CaY8 (I4/mmm)

The starting structure is a guess, made by putting other elements into a known structure and scaling its cell.

Structure relaxed by r2SCAN in our DFT code. Also run on that structure: the hybrid HSE06 (our DFT code). Relaxed separately: PBEsol (our DFT code) and the machine-learned potential PET-MAD-S 1.6.

Computing times, on virtual CPUs of a shared AMD EPYC server
Method | k-points | One run
r2SCAN (our DFT code) | 6×6×6 | 67 s on 1 CPU
r2SCAN (VASP) | 6×6×6 | not given
PBEsol (our DFT code) | 6×6×6 | 38 s on 1 CPU
r2SCAN+SOC (our DFT code) | 6×6×6 | 2.3 min on 2 CPUs
HSE06 (our DFT code) | 6×6×6 | 66 s on 8 CPUs
PET-MAD-S 1.6 | n/a | under 1 s on 1 CPU
One run is the wall time to compute the 9-atom cell from scratch, at fixed geometry with those k-points, plus any analysis of its bands, orbitals and charges, which differs between methods.

HSE06 tends to make a metal's bands too wide and its moments too large, so a GGA is often nearer to measurement. The density of states is a broadened average over interpolated bands, and can be 20% or more from the value at the Fermi level itself.

The crystal is tetragonal (I4/mmm). Its primitive cell in extended XYZ format, in Å:
9
Lattice="-5.4502 5.4502 2.5763 5.4502 -5.4502 2.5763 5.4502 5.4502 -2.5763" pbc="T T T"
Ca 0 0 0
Y 3.571 3.571 0
Y 1.88 1.88 2.576
Y 1.88 -1.88 2.576
Y -1.88 1.88 2.576
Y 3.691 0 0
Y 7.209 0 0
Y 0 3.691 0
Y 0 7.209 0

At 0 K, PBEsol finds no imaginary vibration at the zone centre. In r2SCAN it is unstable against its elements.

Formation energy (eV/atom): r2SCAN gives 0.082, PBEsol gives 0.057, PET-MAD-S 1.6 gives 0.083
Volume per atom (Å³): r2SCAN gives 34.01, PBEsol gives 31.56, PET-MAD-S 1.6 gives 33.90
Bulk modulus (GPa): PBEsol gives 38, PET-MAD-S 1.6 gives 33
Density of states at E_F (states/eV per atom): r2SCAN gives 1.74, HSE06 gives 1.54, PBEsol gives 1.61
Shear modulus (GPa): PBEsol gives 22, PET-MAD-S 1.6 gives 16
Debye temperature from elasticity (K): PBEsol gives 232, PET-MAD-S 1.6 gives 202
Highest phonon at Γ (cm⁻¹): PBEsol gives 159, PET-MAD-S 1.6 gives 164

It has no band gap in r2SCAN, and the states at the Fermi level are mainly Y d. It has none in HSE06 either.